Relaxed structures: F-43m ScNiSb(110) on I-42m Cu2HgSiTe4(110)

2 cells of ScNiSb(110) on 1 of Cu2HgSiTe4(110), with [1-1-2] along [1-11]; the film is strained by +0.9% and −2.8% in the plane and +0.6% along its normal. The learned potential PET-MAD placed the film on the substrate, for up to three pairs of terminations. DFT then relaxed up to 6 Å on each side of the interface, with the rest of the substrate held and the rest of the film rigid, and the same atoms of each slab alone.

The interface (12 Cu, 6 Hg, 22 Ni, 22 Sb, 22 Sc, 6 Si and 24 Te atoms), relaxed in r2SCAN+rVV10:
114
Lattice="7.3147 0 0 -2.1922 6.9785 0 0 0 64" pbc="T T F"
Te 6.48 0.96 7.42
Cu 4.273 0.499 8.271
Te 5.495 4.478 9.386
Si 7.286 0.018 9.541
Te 2.431 0.739 9.838
Hg 3.092 3.498 10.202
Te 6.084 0.94 11.623
Cu 6.084 3.532 11.714
Cu 1.551 6.949 11.9
Te 1.226 4.424 12.057
Hg 0 0 14.009
Te 2.676 0.945 14.009
Si 2.561 3.489 14.009
Te 5.023 4.142 14.009
Te 1.273 4.435 15.992
Cu 3.657 0 16.173
Cu -1.096 3.489 16.173
Te 6.027 0.945 16.354
Si 0 0 18.337
Te 2.461 0.653 18.337
Hg 2.561 3.489 18.337
Te 5.237 4.435 18.337
Te 6.027 0.945 20.32
Cu 3.657 0 20.501
Cu -1.096 3.489 20.501
Te 1.273 4.435 20.683
Hg 0 0 22.665
Te 2.676 0.945 22.665
Si 2.561 3.489 22.665
Te 5.023 4.142 22.665
Te 1.273 4.435 24.648
Cu 3.657 0 24.83
Cu -1.096 3.489 24.83
Te 6.027 0.945 25.011
Si 0 0 26.994
Te 2.461 0.653 26.994
Hg 2.561 3.489 26.994
Te 5.237 4.435 26.994
Cu 3.74 0.051 29.136
Te 6.189 0.828 29.094
Cu 6.226 3.401 29.105
Te 1.247 4.455 29.238
Si 2.567 3.362 31.105
Te 2.635 0.858 31.315
Te 5.001 4.064 31.304
Hg 5.305 1.221 32.718
Te 0.999 4.466 32.854
Cu 4.862 6.05 32.879
Sc -0.504 2.861 34.838
Sc 2.02 6.346 34.848
Ni 6.676 0.268 34.886
Sb 1.838 1.107 34.934
Ni 1.99 3.681 35.029
Sb 4.377 4.587 34.998
Sc -1.597 6.337 37.037
Ni 3.075 0.191 37.078
Sb 5.532 1.094 37.052
Sc 3.165 2.802 37.097
Ni 5.659 3.702 37.076
Sb 0.785 4.575 37.089
Ni 6.728 0.211 39.216
Sb 1.882 1.073 39.227
Sc -0.489 2.821 39.216
Ni 1.977 3.697 39.237
Sb 4.451 4.575 39.22
Sc 2.076 6.314 39.216
Ni 3.074 0.208 41.37
Sb 5.541 1.082 41.369
Sc 3.166 2.825 41.37
Ni 5.636 3.697 41.37
Sb 0.788 4.571 41.369
Sc -1.587 6.314 41.37
Ni 6.732 0.208 43.528
Sb 1.884 1.082 43.527
Sc -0.491 2.825 43.528
Ni 1.978 3.697 43.528
Sb 4.445 4.571 43.527
Sc 2.07 6.314 43.528
Ni 3.074 0.208 45.686
Sb 5.541 1.082 45.685
Sc 3.166 2.825 45.686
Ni 5.636 3.697 45.686
Sb 0.788 4.571 45.685
Sc -1.587 6.314 45.686
Ni 6.732 0.208 47.844
Sb 1.884 1.082 47.843
Sc -0.491 2.825 47.844
Ni 1.978 3.697 47.844
Sb 4.445 4.571 47.843
Sc 2.07 6.314 47.844
Ni 3.074 0.208 50.002
Sb 5.541 1.082 50.001
Sc 3.166 2.825 50.002
Ni 5.636 3.697 50.002
Sb 0.788 4.571 50.001
Sc -1.587 6.314 50.002
Ni 6.731 0.205 52.138
Sb 1.882 1.082 52.137
Sc -0.492 2.827 52.139
Ni 1.977 3.695 52.138
Sb 4.443 4.572 52.137
Sc 2.069 6.317 52.139
Ni 3.077 0.204 54.265
Sb 5.535 1.086 54.281
Sc 3.167 2.824 54.316
Ni 5.639 3.693 54.265
Sb 0.782 4.575 54.281
Sc -1.586 6.313 54.316
Ni 6.814 0.144 56.291
Ni 2.06 3.633 56.291
Sc -0.458 2.801 56.364
Sc 2.103 6.29 56.364
Sb 1.915 1.055 56.585
Sb 4.476 4.544 56.585

The strained slab of F-43m ScNiSb(110) alone (22 Ni, 22 Sb and 22 Sc atoms), relaxed in r2SCAN+rVV10:
66
Lattice="7.3147 0 0 -2.1922 6.9785 0 0 0 35.84" pbc="T T F"
Sb 1.958 1.021 7.011
Sb 4.52 4.51 7.011
Sc -0.423 2.769 7.243
Sc 2.138 6.258 7.243
Ni 6.808 0.145 7.322
Ni 2.054 3.635 7.322
Ni 3.111 0.175 9.318
Sb 5.535 1.08 9.309
Sc 3.165 2.82 9.283
Ni 5.673 3.664 9.318
Sb 0.781 4.57 9.309
Sc -1.589 6.309 9.283
Ni 6.728 0.205 11.46
Sb 1.891 1.071 11.452
Sc -0.487 2.816 11.459
Ni 1.974 3.694 11.46
Sb 4.452 4.56 11.452
Sc 2.075 6.305 11.459
Ni 3.072 0.204 13.607
Sb 5.538 1.078 13.606
Sc 3.163 2.821 13.607
Ni 5.633 3.693 13.607
Sb 0.785 4.567 13.606
Sc -1.59 6.31 13.607
Ni 6.729 0.204 15.765
Sb 1.881 1.078 15.764
Sc -0.494 2.821 15.765
Ni 1.976 3.693 15.765
Sb 4.442 4.567 15.764
Sc 2.067 6.31 15.765
Ni 3.072 0.204 17.923
Sb 5.538 1.078 17.921
Sc 3.163 2.821 17.922
Ni 5.633 3.693 17.923
Sb 0.785 4.567 17.921
Sc -1.59 6.31 17.922
Ni 6.729 0.204 20.08
Sb 1.881 1.078 20.079
Sc -0.494 2.821 20.08
Ni 1.976 3.693 20.08
Sb 4.442 4.567 20.079
Sc 2.067 6.31 20.08
Ni 3.072 0.204 22.238
Sb 5.538 1.078 22.237
Sc 3.163 2.821 22.238
Ni 5.633 3.693 22.238
Sb 0.785 4.567 22.237
Sc -1.59 6.31 22.238
Ni 6.728 0.202 24.375
Sb 1.879 1.079 24.374
Sc -0.495 2.824 24.376
Ni 1.975 3.691 24.375
Sb 4.44 4.568 24.374
Sc 2.066 6.313 24.376
Ni 3.075 0.201 26.502
Sb 5.532 1.082 26.518
Ni 5.636 3.69 26.502
Sb 0.779 4.572 26.518
Sc 3.165 2.821 26.553
Sc -1.589 6.31 26.553
Ni 6.811 0.14 28.527
Ni 2.058 3.629 28.527
Sc -0.461 2.798 28.601
Sc 2.1 6.287 28.601
Sb 1.912 1.051 28.822
Sb 4.473 4.54 28.822
